Relaxed structures from a DFT study of interstitial H in amorphous Ga-Zn oxide (Ga:Zn = 5:1)

They can include metastable forms and reference structures, such as a clean host or a free molecule. Learned potentials proposed many of the starting structures, and made any amorphous part.

A periodic cell (Ga60HO102Zn12, charge +1), relaxed in r2SCAN:
175
Lattice="12.8622 0 0 0 12.8622 0 0 0 12.8622" pbc="T T T"
O 2.719 2.19 0.004
Ga 5.007 7.653 0.015
Ga 4.415 1.472 0.085
O 12.255 6.552 0.09
O 9.591 8.306 0.103
O 10.573 1.138 0.295
O 2.112 5.712 0.394
O 7.803 1.157 0.546
O 6.684 8.308 0.482
Ga 2.55 9.875 0.52
O 7.993 5.584 0.595
O 4.951 5.9 0.619
O 1.075 8.749 0.785
Ga 8.201 7.336 0.938
O 3.839 8.644 1.047
Ga 9.851 9.961 0.993
O 0.468 0.363 1.087
O 5.71 11.027 1.061
O 2.816 11.527 1.278
O 10.506 4.715 1.406
O 0.362 3.923 1.508
Ga 3.495 5.498 1.615
Ga 11.61 0.698 1.736
Ga 12.199 5.486 1.662
Ga 6.669 9.662 1.825
O 4.556 0.991 1.878
O 8.327 10.516 1.859
Ga 7.479 1.778 2.226
Zn 12.745 8.532 2.285
O 10.967 9.354 2.324
Zn 4.525 11.935 2.297
O 6.17 3.095 2.447
O 3.27 3.797 2.423
Ga 1.619 12.457 2.398
O 10.786 12.134 2.456
O 8.426 7.832 2.677
Ga 1.478 3.217 2.753
Ga 10.324 3.483 2.779
Ga 4.511 2.5 2.925
O 8.555 3.15 2.934
O 0.57 11.005 2.871
O 11.419 2.018 3.047
O 12.718 6.658 2.972
Zn 4.048 8.27 3.007
O 3.213 6.489 3.133
O 1.756 1.478 3.221
Zn 8.985 11.858 3.16
O 5.959 5.894 3.286
O 5.901 8.813 3.26
O 7.626 0.344 3.364
Ga 7.187 4.409 3.502
Ga 11.69 10.89 3.597
Ga 9.591 8.766 3.863
Ga 7.007 7.399 4.034
O 5.298 11.691 4.11
O 2.57 12.071 4.062
O 3.192 9.511 4.226
O 1.135 4.259 4.281
O 10.825 4.436 4.282
O 12.776 9.181 4.276
O 8.171 5.716 4.407
Ga 1.514 10.235 4.379
O 9.983 10.545 4.365
Ga 2.184 5.791 4.481
Ga 2.721 0.883 4.739
O 4.239 1.925 4.702
O 10.615 7.461 4.729
Ga 6.72 12.554 4.833
Zn 11.303 1.265 4.899
Ga 5.136 5.545 4.947
Ga 12.488 7.397 4.869
O 6.067 3.948 5.004
O 12.125 12.322 5.001
Ga 9.82 5.837 5.06
O 8.123 8.529 5.078
Ga 12.389 4.224 5.247
Ga 4.383 10.527 5.197
O 1.488 7.253 5.257
O 9.648 0.667 5.659
O 3.482 5.165 5.687
O 5.693 7.1 5.665
O 7.797 11.426 5.799
Ga 5.549 2.561 6.019
O 12.357 2.608 6.092
O 12.351 5.816 6.073
Zn 9.875 11.639 6.051
O 6.531 0.987 6.173
Ga 7.341 9.699 6.214
O 1.252 10.631 6.248
O 1.723 0.908 6.278
O 5.522 9.589 6.328
Ga 0.502 12.343 6.332
O 3.781 11.5 6.717
Ga 8.349 1.29 6.771
O 8.033 3.066 6.853
O 9.928 5.593 6.905
O 3.061 8.617 7.048
Ga 1.501 7.611 7.089
Ga 4.811 7.919 7.097
O 12.529 8.061 7.113
Ga 0.944 2.318 7.191
O 10.639 10.308 7.185
O 4.776 3.256 7.534
Ga 3.442 4.915 7.556
Ga 11.405 6.621 7.62
Ga 9.088 4.192 7.717
Zn 12.469 10.049 7.651
Ga 2.549 10.3 7.691
O 2.082 3.63 7.866
O 7.854 9.161 7.918
O 12.785 12.163 8.029
O 4.719 6.169 8.142
O 2.012 6.238 8.191
Ga 4.928 11.78 8.155
O 8.836 0.469 8.373
Ga 9.615 9.427 8.358
O 10.098 7.668 8.744
O 1.167 9.524 8.772
O 6.54 11.258 8.765
O 4.406 0.519 8.876
O 10.21 3.238 8.859
O 5.083 8.581 8.895
O 0.695 1.796 8.95
Ga 4.979 2.213 9.038
O 8.18 5.223 9.006
O 12.145 5.769 9.107
O 3.577 10.856 9.239
Ga 6.67 9.453 9.422
Ga 9.84 1.538 9.454
Ga 0.112 0.03 9.71
Ga 1.754 3.093 9.687
Ga 1.012 6.103 9.717
Ga 8.761 6.848 9.734
Zn 8.066 12.06 9.679
O 6.623 2.467 9.809
Ga 5.374 6.817 9.828
O 9.454 10.52 9.857
Ga 7.072 4.24 10.063
Zn 11.072 4.574 10.057
O 7.198 7.702 10.129
O 3.577 2.828 10.168
O 11.353 0.865 10.317
Zn 3.407 12.55 10.417
Ga 3.985 9.408 10.465
Ga 0.742 9.505 10.589
O 12.573 11.174 10.56
O 1.398 4.576 10.667
O 5.731 5.239 10.728
O 1.626 0.12 10.887
H 3.888 3.351 10.922
O 1.152 7.541 10.871
O 8.877 1.278 11.035
O 5.638 10.06 11.046
Ga 10.891 10.602 10.994
O 9.853 6.187 11.192
O 4.301 7.652 11.167
O 11.738 8.926 11.199
O 2.434 9.899 11.494
O 7.626 11.999 11.607
Ga 7.292 2.056 11.744
O 10.747 3.742 11.702
O 7.971 3.823 11.677
Ga 11.392 2.05 11.797
O 0.307 2.401 11.851
O 4.69 12.841 11.866
Ga 10.954 7.489 11.994
Ga 5.968 11.495 12.17
O 5.664 2.719 12.434
Ga 9.073 0.02 12.498
Ga 1.363 1.026 12.454
Zn 1.359 3.951 12.599
Ga 9.413 4.732 12.571
O 10.178 11.278 12.577
Zn 6.236 4.681 12.735
Ga 1.184 7.172 12.682

A periodic cell (Ga60HO102Zn12, charge +1), relaxed in HSE06:
175
Lattice="12.8622 0 0 0 12.8622 0 0 0 12.8622" pbc="T T T"
Ga 5.012 7.652 0.022
Ga 4.409 1.473 0.075
O 12.25 6.556 0.085
O 9.599 8.307 0.109
O 10.585 1.116 0.289
O 2.12 5.715 0.369
O 6.69 8.305 0.48
Ga 2.554 9.866 0.521
O 7.824 1.174 0.557
O 8.005 5.597 0.578
O 4.953 5.904 0.629
O 1.087 8.736 0.782
Ga 8.209 7.34 0.937
O 3.851 8.651 1.046
Ga 9.848 9.96 0.995
O 0.474 0.357 1.1
O 5.729 11.031 1.054
O 2.815 11.506 1.295
O 10.511 4.701 1.398
O 0.376 3.946 1.517
Ga 3.486 5.5 1.604
Ga 11.613 0.694 1.736
Ga 12.19 5.487 1.651
Ga 6.667 9.655 1.818
O 4.537 0.996 1.867
O 8.328 10.493 1.872
Ga 7.492 1.776 2.241
Zn 12.743 8.544 2.274
O 10.969 9.365 2.321
Zn 4.537 11.939 2.285
O 3.272 3.8 2.412
Ga 1.62 12.443 2.403
O 6.176 3.071 2.493
O 10.791 12.134 2.46
O 8.439 7.817 2.677
Ga 1.484 3.231 2.756
Ga 10.324 3.486 2.782
Ga 4.503 2.496 2.916
O 8.558 3.153 2.941
O 0.57 10.999 2.885
O 11.402 2.013 3.042
O 12.693 6.666 2.954
Zn 4.045 8.275 3.011
O 3.195 6.496 3.11
O 1.755 1.492 3.216
O 5.908 8.793 3.245
Zn 8.99 11.844 3.157
O 5.963 5.879 3.326
O 7.632 0.334 3.364
Ga 7.191 4.394 3.535
Ga 11.691 10.893 3.598
Ga 9.593 8.763 3.862
Ga 7.019 7.39 4.025
O 5.288 11.701 4.118
O 2.555 12.084 4.069
O 3.19 9.523 4.232
O 1.146 4.272 4.281
O 10.836 4.442 4.277
O 12.785 9.168 4.272
O 8.183 5.711 4.411
Ga 1.509 10.23 4.388
O 9.993 10.536 4.366
Ga 2.216 5.787 4.478
Ga 2.705 0.898 4.73
O 4.227 1.933 4.695
O 10.615 7.462 4.728
Ga 12.489 7.377 4.826
Ga 6.724 12.548 4.83
Zn 11.303 1.261 4.903
O 6.095 3.942 5.047
Ga 5.182 5.539 5.002
O 12.134 12.322 5.003
Ga 9.829 5.837 5.063
O 8.118 8.531 5.065
Ga 12.399 4.234 5.241
O 1.484 7.23 5.249
Ga 4.374 10.541 5.206
O 9.653 0.658 5.673
O 3.505 5.172 5.689
O 5.713 7.101 5.699
O 7.791 11.41 5.784
Ga 5.531 2.543 6.012
O 12.367 2.623 6.086
O 12.337 5.829 6.057
Zn 9.869 11.625 6.051
O 6.54 0.99 6.157
Ga 7.328 9.688 6.204
O 1.716 0.915 6.27
O 5.512 9.586 6.318
O 1.253 10.632 6.251
Ga 0.51 12.341 6.332
O 3.776 11.484 6.739
Ga 8.353 1.291 6.769
O 8.06 3.062 6.853
O 9.935 5.593 6.906
Ga 1.494 7.588 7.072
Ga 4.802 7.923 7.102
O 12.543 8.056 7.144
O 3.047 8.604 7.058
Ga 0.94 2.315 7.192
O 10.637 10.317 7.21
O 4.773 3.236 7.531
Ga 3.44 4.917 7.555
Ga 11.405 6.629 7.617
Zn 12.473 10.047 7.647
Ga 9.097 4.194 7.716
Ga 2.543 10.287 7.701
O 2.087 3.628 7.849
O 7.851 9.17 7.91
O 12.795 12.178 8.028
O 2.003 6.226 8.185
O 4.706 6.168 8.153
Ga 4.913 11.773 8.177
O 8.822 0.484 8.382
Ga 9.606 9.427 8.362
O 10.085 7.669 8.736
O 1.164 9.555 8.787
O 6.529 11.247 8.76
O 4.411 0.516 8.891
O 10.214 3.236 8.852
O 5.073 8.579 8.895
O 0.706 1.806 8.951
Ga 4.984 2.208 9.038
O 8.187 5.213 9.011
O 12.14 5.776 9.102
O 3.573 10.851 9.251
Ga 6.661 9.446 9.408
Ga 9.836 1.544 9.454
Ga 0.103 0.034 9.71
Ga 1.769 3.105 9.663
Ga 1.004 6.104 9.71
Ga 8.76 6.843 9.726
Zn 8.056 12.053 9.666
O 6.617 2.473 9.819
Ga 5.374 6.817 9.828
O 9.447 10.514 9.862
Zn 11.079 4.561 10.043
Ga 7.075 4.237 10.066
O 7.194 7.696 10.102
O 3.583 2.844 10.154
O 11.354 0.886 10.306
Zn 3.389 12.552 10.424
Ga 3.991 9.41 10.475
O 1.379 4.569 10.649
Ga 0.738 9.517 10.593
O 12.557 11.18 10.564
O 5.739 5.242 10.724
O 1.607 0.125 10.893
H 3.89 3.359 10.91
O 1.142 7.54 10.864
O 8.896 1.306 11.048
O 5.645 10.065 11.039
Ga 10.882 10.601 10.998
O 9.85 6.201 11.189
O 4.318 7.659 11.171
O 11.736 8.933 11.206
O 2.433 9.888 11.499
O 7.606 12.054 11.595
O 10.737 3.745 11.693
O 7.966 3.83 11.68
Ga 7.302 2.062 11.757
Ga 11.374 2.052 11.797
O 0.283 2.399 11.888
O 4.673 12.831 11.875
Ga 10.952 7.494 11.99
Ga 5.966 11.501 12.161
O 5.672 2.71 12.445
Ga 9.072 0.031 12.493
Ga 1.347 1.03 12.458
Zn 1.357 3.947 12.591
Ga 9.414 4.739 12.56
O 10.148 11.272 12.572
Zn 6.235 4.691 12.724
Ga 1.177 7.168 12.671
O 2.717 2.185 12.84

A periodic cell (Ga60HO102Zn12, charge -1), relaxed in r2SCAN:
175
Lattice="12.8622 0 0 0 12.8622 0 0 0 12.8622" pbc="T T T"
Ga 5.022 7.663 0.02
O 12.312 6.555 0.093
O 9.683 8.294 0.084
O 10.624 1.11 0.167
O 2.71 2.237 0.174
O 2.186 5.715 0.399
O 7.846 1.228 0.516
O 6.717 8.274 0.46
O 8.103 5.554 0.571
Ga 2.528 9.888 0.591
O 4.999 5.953 0.744
Ga 8.27 7.327 0.829
O 1.115 8.699 0.839
Ga 9.895 9.97 0.94
O 5.752 11.068 1.029
O 3.886 8.703 1.066
O 0.471 0.417 1.173
O 10.563 4.675 1.344
O 0.422 3.88 1.429
O 2.826 11.528 1.371
Ga 12.258 5.448 1.633
Ga 11.57 0.709 1.678
Ga 3.513 5.538 1.686
Ga 6.664 9.659 1.749
O 4.629 1.01 1.79
O 8.357 10.427 1.845
Ga 7.451 1.778 2.209
Zn 4.577 11.975 2.249
Zn 12.763 8.448 2.324
O 11.014 9.351 2.283
O 10.753 12.098 2.319
O 3.293 3.83 2.466
Ga 1.603 12.455 2.471
O 6.151 3.067 2.617
O 8.531 7.73 2.604
Ga 1.512 3.217 2.723
Ga 10.278 3.505 2.741
O 0.597 10.948 2.847
Ga 4.457 2.45 2.894
O 11.344 2.017 2.985
O 8.528 3.134 2.976
O 12.746 6.59 2.982
Zn 4.054 8.309 3.053
Zn 8.979 11.828 3.101
O 1.814 1.486 3.23
O 3.178 6.539 3.181
O 5.946 8.745 3.183
O 7.612 0.294 3.292
O 5.916 5.883 3.503
Ga 11.686 10.905 3.495
Ga 7.148 4.332 3.693
Ga 9.628 8.756 3.813
Ga 7.109 7.343 3.855
O 5.258 11.726 4.091
O 10.827 4.461 4.218
O 2.504 12.07 4.178
O 1.158 4.253 4.263
O 12.79 9.153 4.286
O 3.194 9.545 4.282
O 9.993 10.547 4.296
O 8.198 5.689 4.416
Ga 1.487 10.223 4.434
Ga 2.206 5.797 4.558
O 4.199 1.878 4.671
O 10.642 7.463 4.711
Ga 2.653 0.899 4.824
Zn 11.225 1.275 4.835
O 12.148 12.387 4.76
Ga 6.74 12.512 4.793
Ga 12.524 7.419 4.988
O 8.092 8.5 4.964
Ga 9.854 5.841 5.064
O 6.067 3.953 5.223
Ga 12.386 4.219 5.175
Ga 5.167 5.572 5.209
Ga 4.246 10.717 5.258
O 1.544 7.266 5.351
O 9.62 0.604 5.611
O 3.458 5.115 5.792
O 7.793 11.364 5.756
Ga 5.434 2.452 6.016
O 12.234 2.618 6.028
O 5.588 7.085 6.043
Zn 9.841 11.589 6.05
O 6.579 0.997 6.066
O 12.358 5.777 6.054
Ga 7.361 9.626 6.184
Ga 0.341 12.371 6.241
O 1.557 0.944 6.28
O 5.522 9.78 6.338
O 1.167 10.704 6.287
Ga 8.354 1.314 6.72
O 8.143 3.097 6.788
O 3.775 11.664 6.792
O 9.952 5.596 6.906
O 12.542 8.031 7.025
O 10.518 10.085 6.991
Ga 4.749 8.261 7.116
O 3.025 8.874 7.147
Ga 0.748 2.325 7.221
Ga 1.565 7.766 7.188
O 4.463 2.942 7.457
Zn 12.358 10.009 7.503
Ga 3.285 4.702 7.634
Ga 11.447 6.592 7.624
O 12.166 12.205 7.717
Ga 9.075 4.235 7.761
O 7.864 8.955 7.825
Ga 2.37 10.697 7.949
O 1.803 3.639 7.956
O 2.123 6.344 8.232
Ga 5.056 11.61 8.182
O 8.745 0.49 8.332
Ga 9.58 9.349 8.339
O 1.022 9.495 8.745
O 10.239 7.645 8.753
O 6.641 10.988 8.829
O 0.397 1.765 8.93
O 10.18 3.248 8.887
O 4.514 5.155 8.893
O 5.309 8.099 8.904
O 4.915 0.368 8.97
O 8.15 5.328 8.995
O 1.843 12.254 8.993
Ga 4.806 2.185 9.105
O 12.232 5.708 9.063
O 3.823 10.536 9.177
Ga 0.036 12.74 9.329
Ga 9.792 1.522 9.414
Ga 6.751 9.234 9.495
Ga 1.085 6.029 9.715
O 9.603 10.637 9.686
Zn 8.065 12.007 9.654
Ga 1.623 2.87 9.81
Ga 8.878 6.874 9.781
O 6.428 2.701 9.86
Ga 4.899 6.564 9.933
Zn 11.175 4.519 10.041
Ga 6.982 4.428 10.096
Zn 3.301 0.017 10.157
O 11.259 0.729 10.233
O 3.257 2.114 10.156
O 7.859 8.165 10.453
Ga 3.924 9.448 10.636
Ga 0.71 9.513 10.573
O 12.632 11.272 10.559
O 1.408 4.495 10.68
O 1.141 7.503 10.863
Ga 10.927 10.691 10.929
O 8.763 1.25 10.954
O 6.122 5.725 11.023
O 10.009 6.126 11.184
O 4.092 7.644 11.243
O 11.776 8.998 11.215
O 5.602 9.937 11.181
O 0.492 2.171 11.632
O 8.082 3.847 11.569
O 2.346 9.935 11.557
O 7.623 11.934 11.599
Ga 11.53 1.927 11.65
Ga 7.286 2.157 11.69
O 10.91 3.647 11.68
H 1.975 12.606 11.654
O 4.654 0.03 11.812
Ga 11.04 7.498 11.967
Ga 5.916 11.526 12.101
Ga 9.044 0.041 12.431
Ga 1.499 0.918 12.549
O 5.742 2.824 12.541
Ga 9.52 4.677 12.5
O 10.162 11.283 12.514
Zn 1.545 3.893 12.577
Ga 1.24 7.159 12.673
Ga 4.431 1.558 12.85
Zn 6.33 4.764 12.839

A periodic cell (Ga60HO102Zn12, charge -1), relaxed in HSE06:
175
Lattice="12.8622 0 0 0 12.8622 0 0 0 12.8622" pbc="T T T"
Ga 5.021 7.665 0.03
O 12.307 6.563 0.096
O 9.69 8.307 0.079
O 10.635 1.097 0.161
O 2.711 2.242 0.163
O 2.193 5.718 0.382
O 7.862 1.238 0.53
O 6.718 8.277 0.455
O 8.117 5.575 0.556
Ga 2.526 9.884 0.589
O 5.002 5.958 0.753
Ga 8.277 7.343 0.814
O 1.124 8.69 0.837
Ga 9.894 9.977 0.941
O 5.76 11.073 1.03
O 3.889 8.711 1.066
O 0.469 0.417 1.183
O 10.568 4.663 1.341
O 0.433 3.901 1.436
O 2.818 11.516 1.378
Ga 12.25 5.451 1.631
Ga 11.567 0.704 1.677
Ga 3.507 5.537 1.675
Ga 6.662 9.658 1.741
O 4.613 1.018 1.794
O 8.354 10.419 1.842
Ga 7.462 1.776 2.223
Zn 4.577 11.979 2.245
Zn 12.761 8.456 2.318
O 11.012 9.359 2.279
O 10.75 12.096 2.319
O 3.299 3.831 2.459
Ga 1.597 12.447 2.471
O 6.16 3.054 2.644
O 8.542 7.733 2.59
Ga 1.52 3.229 2.721
Ga 10.277 3.504 2.742
Ga 4.46 2.454 2.899
O 0.59 10.947 2.855
O 11.324 2.006 2.98
O 8.531 3.134 2.98
O 12.725 6.597 2.975
Zn 4.051 8.312 3.053
Zn 8.975 11.816 3.097
O 1.81 1.499 3.224
O 3.176 6.535 3.167
O 5.952 8.727 3.165
O 7.613 0.288 3.299
O 5.925 5.883 3.548
Ga 11.682 10.907 3.493
Ga 7.154 4.321 3.715
Ga 7.129 7.333 3.827
Ga 9.632 8.75 3.81
O 5.245 11.734 4.104
O 10.84 4.456 4.213
O 2.486 12.083 4.172
O 1.166 4.261 4.259
O 12.803 9.143 4.28
O 3.191 9.556 4.282
O 9.997 10.536 4.293
O 8.223 5.68 4.39
Ga 1.485 10.226 4.434
Ga 2.235 5.786 4.554
O 4.191 1.885 4.673
O 10.643 7.461 4.705
Ga 2.642 0.911 4.808
Zn 11.222 1.271 4.84
O 12.146 12.383 4.764
Ga 6.735 12.509 4.795
O 8.088 8.487 4.949
Ga 12.528 7.406 4.962
Ga 9.869 5.837 5.059
O 6.084 3.942 5.241
Ga 12.397 4.222 5.169
Ga 5.199 5.564 5.256
O 1.542 7.24 5.34
Ga 4.252 10.705 5.266
O 9.617 0.601 5.626
O 7.781 11.343 5.737
O 3.474 5.111 5.794
Ga 5.43 2.443 6.017
O 12.252 2.624 6.021
O 12.341 5.78 6.038
Zn 9.828 11.578 6.043
O 6.582 0.996 6.062
O 5.598 7.033 6.151
Ga 7.351 9.606 6.17
Ga 0.351 12.368 6.234
O 1.558 0.943 6.269
O 5.516 9.736 6.307
O 1.172 10.705 6.283
Ga 8.353 1.314 6.725
O 8.159 3.093 6.79
O 3.784 11.633 6.807
O 9.952 5.596 6.9
O 12.551 8.024 7.018
O 10.518 10.097 7.011
Ga 4.74 8.255 7.138
Ga 0.751 2.314 7.219
Ga 1.563 7.745 7.164
O 3.015 8.855 7.156
O 4.487 2.948 7.466
Zn 12.363 10.004 7.489
Ga 3.28 4.71 7.635
Ga 11.447 6.597 7.614
O 12.184 12.214 7.71
Ga 9.078 4.238 7.755
O 7.861 8.967 7.816
O 1.815 3.625 7.941
Ga 2.364 10.686 7.959
O 2.099 6.33 8.218
Ga 5.037 11.611 8.212
O 8.732 0.505 8.345
Ga 9.572 9.35 8.341
O 10.232 7.646 8.738
O 1.011 9.509 8.751
O 6.628 10.98 8.822
O 0.416 1.763 8.93
O 10.176 3.248 8.88
O 4.477 5.163 8.914
O 5.3 8.106 8.924
O 4.907 0.373 8.977
O 8.163 5.321 9.003
O 1.845 12.247 8.999
Ga 4.814 2.191 9.112
O 12.222 5.715 9.057
O 3.815 10.519 9.183
Ga 0.04 12.739 9.324
Ga 9.786 1.529 9.418
Ga 6.747 9.23 9.487
Zn 8.056 11.998 9.645
Ga 1.073 6.032 9.708
O 9.598 10.63 9.692
Ga 1.637 2.881 9.79
Ga 8.886 6.874 9.774
O 6.426 2.709 9.876
Ga 4.899 6.564 9.941
Zn 11.17 4.514 10.029
Ga 6.996 4.425 10.103
Zn 3.29 0.041 10.162
O 11.262 0.752 10.221
O 3.26 2.127 10.15
O 7.865 8.167 10.43
Ga 3.928 9.448 10.647
Ga 0.706 9.526 10.571
O 12.619 11.28 10.559
O 1.393 4.492 10.663
O 1.132 7.497 10.86
Ga 10.922 10.691 10.932
O 8.775 1.276 10.969
O 6.124 5.72 11.013
O 10.014 6.139 11.182
O 11.778 9.005 11.214
O 5.598 9.955 11.183
O 4.105 7.649 11.252
Ga 11.524 1.931 11.649
O 0.48 2.176 11.648
O 8.079 3.857 11.584
O 2.342 9.923 11.559
O 7.608 11.976 11.591
Ga 7.294 2.165 11.707
O 10.901 3.649 11.672
H 1.957 12.603 11.675
O 4.648 0.036 11.825
Ga 11.043 7.507 11.966
Ga 5.913 11.538 12.103
Ga 9.043 0.054 12.427
Ga 9.527 4.687 12.496
O 10.143 11.283 12.508
Ga 1.489 0.932 12.558
O 5.748 2.82 12.555
Zn 1.54 3.894 12.565
Ga 1.236 7.157 12.666
Zn 6.335 4.777 12.832
Ga 4.43 1.564 12.855

A periodic cell (Ga60HO102Zn12, charge +1), relaxed in r2SCAN:
175
Lattice="12.8622 0 0 0 12.8622 0 0 0 12.8622" pbc="T T T"
Ga 5.007 7.718 0.007
Ga 4.268 1.347 0.141
O 12.257 6.563 0.101
O 9.625 8.385 0.101
O 2.61 2.097 0.157
O 10.467 1.157 0.347
O 2.119 5.694 0.354
O 7.663 1.181 0.475
O 6.696 8.349 0.473
Ga 2.533 9.897 0.509
O 8.063 5.665 0.614
O 4.956 5.961 0.622
O 1.085 8.739 0.785
Ga 8.245 7.425 0.925
O 3.848 8.699 1.046
Ga 9.889 10.035 1.018
O 0.398 0.282 1.103
O 5.713 11.058 1.062
O 2.804 11.559 1.261
O 10.533 4.683 1.376
O 0.379 3.936 1.509
Ga 3.49 5.5 1.585
Ga 11.563 0.673 1.74
Ga 12.212 5.484 1.664
Ga 6.674 9.695 1.83
O 4.625 0.99 1.911
O 8.332 10.55 1.857
Ga 7.453 1.788 2.189
Zn 12.757 8.517 2.286
O 10.987 9.358 2.334
Zn 4.502 11.921 2.32
O 6.171 3.142 2.36
O 3.291 3.806 2.413
O 10.766 12.084 2.439
Ga 1.604 12.461 2.41
Ga 1.504 3.21 2.728
O 8.44 7.866 2.678
Ga 10.331 3.465 2.761
Ga 4.542 2.53 2.933
O 8.553 3.148 2.884
O 0.587 10.993 2.895
O 11.403 1.99 3.049
O 12.72 6.651 2.979
Zn 4.056 8.265 2.993
O 3.203 6.496 3.102
O 1.757 1.471 3.213
Zn 8.982 11.856 3.2
O 7.628 0.366 3.338
O 5.971 5.91 3.274
O 5.908 8.821 3.252
Ga 7.203 4.424 3.455
Ga 11.701 10.876 3.606
Ga 9.608 8.764 3.877
Ga 7.02 7.41 4.023
O 2.609 12.079 4.046
O 5.321 11.671 4.099
O 3.203 9.504 4.219
O 1.159 4.249 4.268
O 10.838 4.415 4.267
O 12.788 9.164 4.284
O 8.194 5.712 4.372
Ga 1.523 10.213 4.387
O 9.998 10.539 4.384
Ga 2.206 5.785 4.468
Ga 2.737 0.892 4.734
O 4.258 1.936 4.7
O 10.625 7.452 4.732
Ga 6.725 12.564 4.812
Zn 11.322 1.274 4.917
O 6.08 3.926 4.949
Ga 5.168 5.539 4.939
Ga 12.501 7.384 4.879
Ga 9.837 5.82 5.046
O 12.13 12.324 4.995
O 8.134 8.526 5.079
Ga 12.413 4.211 5.229
Ga 4.396 10.518 5.188
O 1.501 7.23 5.268
O 9.657 0.674 5.66
O 3.512 5.169 5.672
O 5.72 7.092 5.663
O 7.811 11.432 5.767
Ga 5.58 2.574 6.031
O 12.379 2.607 6.098
O 12.342 5.799 6.063
Zn 9.896 11.647 6.061
O 6.543 0.987 6.153
Ga 7.355 9.707 6.205
O 1.26 10.636 6.244
O 1.735 0.917 6.271
O 5.537 9.583 6.318
Ga 0.517 12.354 6.323
O 3.789 11.486 6.7
Ga 8.347 1.286 6.765
O 8.008 3.059 6.885
O 9.919 5.587 6.895
O 3.072 8.609 7.042
Ga 1.513 7.598 7.102
Ga 4.827 7.917 7.088
O 12.538 8.048 7.103
Ga 0.959 2.321 7.22
O 10.651 10.311 7.191
O 4.828 3.292 7.541
Ga 3.473 4.914 7.546
Ga 11.405 6.613 7.61
Zn 12.481 10.049 7.642
Ga 9.108 4.175 7.712
Ga 2.559 10.294 7.682
O 2.139 3.615 7.853
O 7.871 9.155 7.902
O 12.786 12.18 8.016
O 4.741 6.176 8.142
Ga 4.94 11.76 8.135
O 2.031 6.222 8.197
O 8.832 0.452 8.363
Ga 9.626 9.417 8.354
O 10.111 7.661 8.741
O 6.551 11.232 8.741
O 4.467 0.511 8.826
O 10.26 3.187 8.793
O 1.175 9.511 8.756
O 5.09 8.59 8.886
O 0.731 1.81 8.978
O 8.245 5.19 9.05
Ga 4.887 2.252 9.073
O 12.146 5.761 9.088
O 3.572 10.872 9.227
Ga 9.858 1.512 9.429
Ga 6.686 9.443 9.41
Zn 8.066 12.033 9.647
Ga 0.121 0.05 9.699
Ga 1.938 3.043 9.695
Ga 1.021 6.05 9.716
Ga 5.372 6.843 9.824
Ga 8.79 6.844 9.752
O 6.584 2.486 9.861
O 9.451 10.508 9.854
Zn 11.176 4.475 10.003
Ga 7.076 4.255 10.068
O 7.219 7.706 10.115
O 11.342 0.84 10.328
O 3.619 2.718 10.293
Zn 3.399 12.672 10.346
Ga 3.978 9.438 10.454
O 12.574 11.176 10.527
O 1.302 4.49 10.64
Ga 0.738 9.497 10.572
O 5.787 5.299 10.756
O 1.613 0.108 10.902
O 1.143 7.513 10.853
O 8.892 1.325 11.027
O 5.642 10.062 11.039
Ga 10.896 10.617 10.984
O 9.85 6.223 11.233
O 4.3 7.679 11.161
O 11.752 8.941 11.194
O 2.417 9.887 11.485
H 4.871 2.999 11.591
O 10.665 3.716 11.628
O 7.596 12.037 11.567
Ga 7.263 2.059 11.683
Ga 11.305 2.024 11.818
O 7.873 3.843 11.776
O 4.658 12.822 11.858
O 0.204 2.359 11.966
Ga 10.968 7.515 12.007
Ga 5.953 11.495 12.16
O 5.445 2.718 12.351
Ga 9.024 0.036 12.475
Ga 1.272 0.973 12.474
Zn 1.333 3.917 12.567
Ga 9.435 4.758 12.563
O 10.167 11.318 12.553
Zn 6.349 4.918 12.732
Ga 1.19 7.165 12.665
